Relaxed structures: R-3m LiRhO2(10-14) on F-43m ZnSe(110)

4 cells of LiRhO2(10-14) on 3 of ZnSe(110), with [20-2-1] along [001]; the film is strained by −1.3% and −3.1% in the plane and +2.6% along its normal. The learned potential PET-MAD placed the film on the substrate, for up to three pairs of terminations. DFT then relaxed up to 6 Å on each side of the interface, with the rest of the substrate held and the rest of the film rigid, and the same atoms of each slab alone.

The interface (36 Li, 72 O, 36 Rh, 30 Se and 30 Zn atoms), relaxed in r2SCAN+rVV10:
204
Lattice="0 5.6447 0 -11.9743 0 0 0 0 51.2" pbc="T T F"
Se -7.986 4.357 6.81
Se -3.995 4.357 6.81
Se -0.003 4.357 6.81
Zn -9.983 3.236 7.442
Zn -5.992 3.236 7.442
Zn -2 3.236 7.442
Zn -7.982 5.633 8.879
Zn -3.991 5.633 8.879
Zn 0.001 5.633 8.879
Se -9.979 1.408 8.98
Se -5.988 1.408 8.98
Se -1.996 1.408 8.98
Se -7.982 4.252 10.934
Se -3.991 4.252 10.934
Se 0 4.252 10.934
Zn -9.977 2.833 10.978
Zn -5.986 2.833 10.978
Zn -1.994 2.833 10.978
Zn -7.983 0 12.948
Zn -3.991 0 12.948
Zn 0 0 12.948
Se -9.979 1.411 12.948
Se -5.987 1.411 12.948
Se -1.996 1.411 12.948
Zn -9.979 2.822 14.944
Zn -5.987 2.822 14.944
Zn -1.996 2.822 14.944
Se -7.983 4.234 14.944
Se -3.991 4.234 14.944
Se 0 4.234 14.944
Zn -7.983 0 16.939
Zn -3.991 0 16.939
Zn 0 0 16.939
Se -9.979 1.411 16.939
Se -5.987 1.411 16.939
Se -1.996 1.411 16.939
Zn -9.979 2.822 18.935
Zn -5.987 2.822 18.935
Zn -1.996 2.822 18.935
Se -7.983 4.234 18.935
Se -3.991 4.234 18.935
Se 0 4.234 18.935
Zn 0 0.052 20.889
Se -9.937 1.371 20.875
Se -2.037 1.372 20.876
Se -5.987 1.425 20.96
Zn -7.932 5.607 20.967
Zn -4.041 5.607 20.967
Zn -9.968 2.898 22.749
Zn -2.005 2.898 22.75
Se 0.001 4.201 22.793
Zn -5.986 2.742 23.049
Se -7.95 4.192 22.989
Se -4.023 4.192 22.99
Se -10.104 1.396 24.62
Se -1.868 1.396 24.62
Zn -11.972 5.534 24.787
Se -5.986 1.199 24.927
Zn -8.256 5.578 24.972
Zn -3.716 5.579 24.973
O -11.972 5.462 26.763
O -8.876 5.451 26.892
O -3.095 5.451 26.893
Rh -10.427 1.255 27.025
Rh -1.544 1.255 27.026
Rh -7.394 1.246 27.162
Rh -4.577 1.246 27.162
Li -10.431 4.111 27.244
Li -1.54 4.111 27.244
O -11.973 2.576 27.281
O -8.959 2.625 27.32
O -3.011 2.624 27.32
Li -7.441 4.12 27.432
Li -4.532 4.119 27.432
O -5.986 5.485 27.402
O -5.986 2.651 27.466
O -10.494 1.258 29.154
O -7.548 1.267 29.22
O -4.423 1.268 29.219
O -1.476 1.258 29.155
Rh -11.972 2.665 29.304
Rh -9 2.665 29.344
Rh -2.971 2.665 29.344
Rh -5.985 2.632 29.44
O -10.486 4.078 29.441
O -1.485 4.077 29.441
Li -11.972 5.545 29.384
Li -9.023 5.543 29.428
Li -5.986 5.5 29.38
Li -2.95 5.541 29.424
O -7.479 4.021 29.501
O -4.492 4.021 29.501
O -11.972 2.808 31.396
O -8.995 2.801 31.436
O -2.975 2.801 31.435
Li -10.488 1.404 31.55
Li -1.484 1.401 31.54
O -5.985 2.795 31.515
Rh -10.482 4.202 31.507
Rh -7.488 4.188 31.537
Rh -4.482 4.188 31.537
Rh -1.489 4.202 31.508
Li -7.498 1.396 31.592
Li -4.473 1.397 31.594
O -11.973 5.604 31.61
O -8.982 5.594 31.61
O -5.985 5.582 31.618
O -2.989 5.594 31.61
O -10.476 4.338 33.576
O -7.482 4.338 33.576
O -4.489 4.338 33.576
O -1.495 4.338 33.576
Rh -11.973 0.086 33.671
Rh -8.979 0.086 33.671
Rh -5.985 0.086 33.671
Rh -2.992 0.086 33.671
Li -11.973 2.908 33.671
Li -8.979 2.908 33.671
Li -5.985 2.908 33.671
Li -2.992 2.908 33.671
O -10.476 1.478 33.766
O -7.482 1.478 33.766
O -4.489 1.478 33.766
O -1.495 1.478 33.766
O -11.973 0.223 35.731
O -8.979 0.223 35.731
O -5.986 0.223 35.731
O -2.992 0.223 35.731
Rh -10.476 1.616 35.826
Rh -7.482 1.616 35.826
Rh -4.489 1.616 35.826
Rh -1.495 1.616 35.826
Li -10.476 4.438 35.826
Li -7.482 4.438 35.826
Li -4.489 4.438 35.826
Li -1.495 4.438 35.826
O -11.973 3.008 35.921
O -8.979 3.008 35.921
O -5.985 3.008 35.921
O -2.992 3.008 35.921
O -10.476 1.753 37.887
O -7.482 1.753 37.887
O -4.489 1.753 37.887
O -1.495 1.753 37.887
Li -11.973 0.324 37.981
Li -8.979 0.324 37.981
Li -5.985 0.324 37.981
Li -2.992 0.324 37.981
Rh -11.973 3.146 37.981
Rh -8.979 3.146 37.981
Rh -5.985 3.146 37.981
Rh -2.992 3.146 37.981
O -10.476 4.538 38.076
O -7.482 4.538 38.076
O -4.489 4.538 38.076
O -1.495 4.538 38.076
Li -10.483 1.845 40.048
Li -7.49 1.845 40.048
Li -4.496 1.845 40.048
Li -1.502 1.845 40.048
O -11.973 3.286 40.04
O -8.979 3.286 40.04
O -5.985 3.286 40.04
O -2.992 3.286 40.04
Rh -10.476 4.682 40.126
Rh -7.483 4.682 40.126
Rh -4.489 4.682 40.126
Rh -1.496 4.682 40.126
O -11.972 0.436 40.191
O -8.979 0.436 40.191
O -5.985 0.436 40.191
O -2.992 0.436 40.191
O -10.477 4.854 42.167
O -7.484 4.854 42.167
O -4.49 4.854 42.167
O -1.497 4.854 42.167
Rh -8.981 0.593 42.278
Rh -5.988 0.593 42.278
Rh -2.994 0.593 42.278
Rh -0.001 0.593 42.278
Li -8.988 3.453 42.39
Li -5.994 3.453 42.39
Li -3.001 3.453 42.39
Li -0.007 3.453 42.39
O -10.477 1.967 42.452
O -7.484 1.967 42.452
O -4.49 1.967 42.452
O -1.497 1.967 42.452
O -8.984 0.682 44.331
O -5.99 0.682 44.331
O -2.997 0.682 44.331
O -0.003 0.682 44.331
Rh -10.481 2.109 44.431
Rh -7.487 2.109 44.431
Rh -4.494 2.109 44.431
Rh -1.5 2.109 44.431
O -8.984 3.456 44.412
O -5.99 3.456 44.412
O -2.997 3.456 44.412
O -0.003 3.456 44.412
Li -10.482 4.839 44.423
Li -7.488 4.839 44.423
Li -4.494 4.839 44.423
Li -1.501 4.839 44.423

The strained slab of R-3m LiRhO2(10-14) alone (36 Li, 72 O and 36 Rh atoms), relaxed in r2SCAN+rVV10:
144
Lattice="0 5.6447 0 -11.9743 0 0 0 0 30.24" pbc="T T F"
Rh -10.474 1.108 6.486
Rh -7.481 1.108 6.486
Rh -4.487 1.108 6.486
Rh -1.494 1.108 6.486
Li -10.476 4.026 6.513
Li -7.482 4.026 6.513
Li -4.488 4.027 6.514
Li -1.496 4.026 6.513
O -11.971 5.426 6.481
O -8.978 5.426 6.481
O -5.984 5.426 6.482
O -2.991 5.426 6.482
O -11.971 2.554 6.604
O -8.978 2.554 6.604
O -5.984 2.554 6.604
O -2.991 2.554 6.604
O -10.474 1.28 8.46
O -7.481 1.28 8.46
O -4.487 1.28 8.46
O -1.493 1.28 8.46
Li -11.972 5.431 8.535
Li -8.979 5.431 8.534
Li -5.986 5.431 8.535
Li -2.992 5.431 8.535
Rh -11.971 2.648 8.64
Rh -8.977 2.648 8.64
Rh -5.984 2.648 8.64
Rh -2.99 2.648 8.64
O -10.474 4.029 8.771
O -7.481 4.029 8.771
O -4.487 4.029 8.771
O -1.493 4.029 8.771
O -11.97 2.803 10.729
O -8.976 2.803 10.729
O -5.983 2.803 10.729
O -2.989 2.803 10.729
Rh -10.473 4.198 10.814
Rh -7.48 4.198 10.814
Rh -4.486 4.198 10.814
Rh -1.493 4.198 10.814
Li -10.475 1.402 10.902
Li -7.482 1.402 10.902
Li -4.488 1.401 10.899
Li -1.495 1.402 10.902
O -11.97 5.595 10.912
O -8.976 5.595 10.912
O -5.983 5.595 10.912
O -2.989 5.595 10.912
O -10.473 4.342 12.872
O -7.479 4.342 12.872
O -4.486 4.342 12.872
O -1.492 4.342 12.872
Rh -11.97 0.09 12.967
Rh -8.976 0.09 12.967
Rh -5.982 0.09 12.967
Rh -2.989 0.09 12.967
Li -11.97 2.912 12.967
Li -8.976 2.912 12.967
Li -5.982 2.912 12.967
Li -2.989 2.912 12.967
O -10.473 1.482 13.061
O -7.479 1.482 13.061
O -4.486 1.482 13.061
O -1.492 1.482 13.061
O -11.97 0.227 15.027
O -8.976 0.227 15.027
O -5.983 0.227 15.027
O -2.989 0.227 15.027
Rh -10.473 1.62 15.122
Rh -7.479 1.62 15.122
Rh -4.486 1.62 15.122
Rh -1.492 1.62 15.122
Li -10.473 4.442 15.122
Li -7.479 4.442 15.122
Li -4.486 4.442 15.122
Li -1.492 4.442 15.122
O -11.97 3.012 15.217
O -8.976 3.012 15.217
O -5.982 3.012 15.217
O -2.989 3.012 15.217
O -10.473 1.757 17.182
O -7.479 1.757 17.182
O -4.486 1.757 17.182
O -1.492 1.757 17.182
Li -11.97 0.327 17.277
Li -8.976 0.327 17.277
Li -5.982 0.327 17.277
Li -2.989 0.327 17.277
Rh -11.97 3.15 17.277
Rh -8.976 3.15 17.277
Rh -5.982 3.15 17.277
Rh -2.989 3.15 17.277
O -10.473 4.542 17.372
O -7.479 4.542 17.372
O -4.486 4.542 17.372
O -1.492 4.542 17.372
Li -10.48 1.849 19.344
Li -7.487 1.849 19.344
Li -4.493 1.849 19.344
Li -1.499 1.849 19.344
O -11.97 3.289 19.336
O -8.976 3.289 19.336
O -5.982 3.289 19.336
O -2.989 3.289 19.336
Rh -10.473 4.686 19.422
Rh -7.48 4.686 19.422
Rh -4.486 4.686 19.422
Rh -1.492 4.686 19.422
O -11.969 0.44 19.487
O -8.976 0.44 19.487
O -5.982 0.44 19.487
O -2.989 0.44 19.487
O -10.475 4.858 21.463
O -7.481 4.858 21.463
O -4.487 4.858 21.463
O -1.494 4.858 21.463
Rh -11.972 0.597 21.574
Rh -8.978 0.597 21.574
Rh -5.985 0.597 21.574
Rh -2.991 0.597 21.574
O -10.474 1.971 21.748
O -7.481 1.971 21.748
O -4.487 1.971 21.748
O -1.494 1.971 21.748
Li -8.985 3.457 21.686
Li -5.991 3.457 21.686
Li -2.998 3.457 21.686
Li -0.004 3.457 21.686
O -8.981 0.686 23.627
O -5.987 0.686 23.627
O -2.994 0.686 23.627
O 0 0.686 23.627
Rh -10.478 2.113 23.727
Rh -7.484 2.113 23.727
Rh -4.491 2.113 23.727
Rh -1.497 2.113 23.727
O -8.981 3.459 23.708
O -5.987 3.459 23.708
O -2.994 3.459 23.708
O 0 3.459 23.708
Li -10.479 4.843 23.719
Li -7.485 4.843 23.719
Li -4.491 4.843 23.719
Li -1.498 4.843 23.719
